Relaxed structures: R-3m CaCN2(01-12) on I-42d ZnGeP2(110)

2 cells of CaCN2(01-12) on 1 of ZnGeP2(110), with [2-201] along [1-11]; the film is strained by +4.8% and −0.7% in the plane and +0.8% along its normal. The learned potential PET-MAD placed the film on the substrate, for up to three pairs of terminations. DFT then relaxed up to 6 Å on each side of the interface, with the rest of the substrate held and the rest of the film rigid, and the same atoms of each slab alone.

The interface (14 C, 14 Ca, 12 Ge, 28 N, 24 P and 12 Zn atoms), relaxed in r2SCAN+rVV10:
104
Lattice="6.5786 0 0 -2.093 6.2368 0 0 0 56" pbc="T T F"
P 3.183 2.4 7.066
P -1.108 5.587 7.304
Ge 3.02 0.316 7.791
Zn 5.2 3.268 7.771
Zn 2.287 3.079 9.203
Ge 6.547 0.007 9.293
P 2.269 5.442 9.296
P 0.045 2.339 9.354
P 3.331 2.358 11.237
P -1.039 5.459 11.227
Ge -1.044 3.129 11.25
Zn 1.181 6.234 11.257
P 0.047 2.352 13.147
Zn 0 0 13.163
Ge 2.243 3.118 13.163
P 2.271 5.444 13.179
Ge 3.289 0 15.083
P 3.317 2.326 15.067
Zn -1.046 3.118 15.083
P -1 5.47 15.1
Ge 0 0 17.004
P 0.028 2.326 17.02
Zn 2.243 3.118 17.004
P 2.29 5.47 16.988
Zn 3.289 0 18.925
P 3.336 2.352 18.941
Ge -1.046 3.118 18.925
P -1.018 5.444 18.909
Zn 0 0 20.845
P 0.047 2.352 20.829
Ge 2.243 3.118 20.845
P 2.271 5.444 20.861
P 3.317 2.326 22.75
Ge 3.289 0 22.766
Zn -1.046 3.118 22.766
P -1 5.47 22.782
P 0.022 2.324 24.695
Zn 2.238 3.113 24.697
P 2.296 5.466 24.662
Ge -2.088 6.234 24.689
Ge 5.521 3.119 26.595
P -0.986 5.443 26.591
Zn 1.237 6.208 26.608
P 3.334 2.323 26.652
Zn 6.453 0.025 28.393
Ge 2.134 3.293 28.377
P -0.016 2.404 28.529
P 2.171 5.529 28.616
N 2.753 2.693 30.315
N -1.504 5.835 30.586
Ca 5.175 3.381 30.936
Ca 2.94 0.229 30.957
C 1.905 3.303 31.01
C 6.258 0.257 31.1
N 5.334 0.925 31.555
N 1.052 3.922 31.603
N 2.646 0.464 33.399
N 4.871 3.579 33.378
C 1.733 1.111 33.911
Ca 5.016 1.119 33.908
Ca 0.663 4.236 33.934
C 3.963 4.229 33.898
N 0.821 1.759 34.426
N 3.055 4.876 34.42
N 4.738 1.369 36.299
N 0.402 4.488 36.299
Ca 0.505 1.941 36.836
C 3.793 1.936 36.838
C -0.543 5.054 36.838
Ca 2.748 5.059 36.836
N 2.848 2.504 37.377
N -1.488 5.622 37.377
N 0.288 2.204 39.242
N 2.531 5.323 39.242
C -0.657 2.771 39.781
Ca 2.634 2.775 39.779
Ca -1.702 5.894 39.779
C 1.586 5.889 39.781
N 2.734 0.22 40.32
N 4.976 3.339 40.32
N 2.417 3.039 42.186
N -1.918 6.157 42.186
Ca 2.52 0.491 42.723
C 5.808 0.487 42.725
C 1.472 3.605 42.725
Ca 4.763 3.61 42.723
N 4.862 1.055 43.263
N 0.527 4.173 43.263
N 2.203 0.671 45.158
N 4.445 3.789 45.158
C 1.272 1.326 45.62
C 3.515 4.444 45.62
Ca 4.565 1.323 45.678
Ca 0.229 4.442 45.678
N 0.345 1.982 46.083
N 2.588 5.101 46.083
N 4.393 1.447 48.171
N 0.057 4.565 48.171
Ca 0.193 2.092 48.472
C 3.426 2.134 48.538
Ca 2.436 5.211 48.472
C -0.91 5.253 48.538
N 2.473 2.813 48.878
N -1.863 5.931 48.878

The strained slab of R-3m CaCN2(01-12) alone (14 C, 14 Ca and 28 N atoms), relaxed in r2SCAN+rVV10:
56
Lattice="6.5786 0 0 -2.093 6.2368 0 0 0 32" pbc="T T F"
N 2.793 2.723 6.971
N -1.542 5.842 6.971
Ca 2.827 0.332 7.344
C 6.174 0.29 7.3
C 1.838 3.408 7.3
Ca 5.07 3.45 7.344
N 5.205 0.985 7.644
N 0.869 4.103 7.644
N 2.691 0.43 9.725
N 4.934 3.548 9.725
Ca 5.05 1.093 10.121
Ca 0.714 4.211 10.12
C 1.76 1.091 10.179
C 4.003 4.21 10.179
N 0.828 1.754 10.629
N 3.071 4.872 10.629
N 4.753 1.358 12.518
N 0.417 4.476 12.518
Ca 0.52 1.929 13.055
C 3.807 1.925 13.057
C -0.528 5.043 13.057
Ca 2.763 5.048 13.055
N 2.862 2.492 13.596
N -1.473 5.611 13.596
N 0.303 2.193 15.462
N 2.546 5.311 15.462
C -0.642 2.759 16.001
Ca 2.649 2.764 15.999
Ca -1.687 5.882 15.999
C 1.6 5.878 16.001
N 2.748 0.209 16.539
N 4.991 3.327 16.539
N 2.432 3.027 18.405
N -1.904 6.146 18.405
Ca 2.535 0.48 18.942
C 5.822 0.475 18.944
C 1.487 3.594 18.944
Ca 4.778 3.598 18.942
N 4.877 1.043 19.483
N 0.542 4.162 19.483
N 2.217 0.66 21.378
N 4.46 3.778 21.378
C 1.287 1.314 21.839
C 3.53 4.433 21.839
Ca 4.58 1.312 21.898
Ca 0.244 4.43 21.898
N 0.36 1.971 22.302
N 2.603 5.089 22.302
N 4.408 1.435 24.391
N 0.072 4.554 24.391
Ca 0.208 2.081 24.692
Ca 2.451 5.199 24.692
C 3.441 2.123 24.757
C -0.895 5.241 24.757
N 2.488 2.801 25.098
N -1.848 5.92 25.098
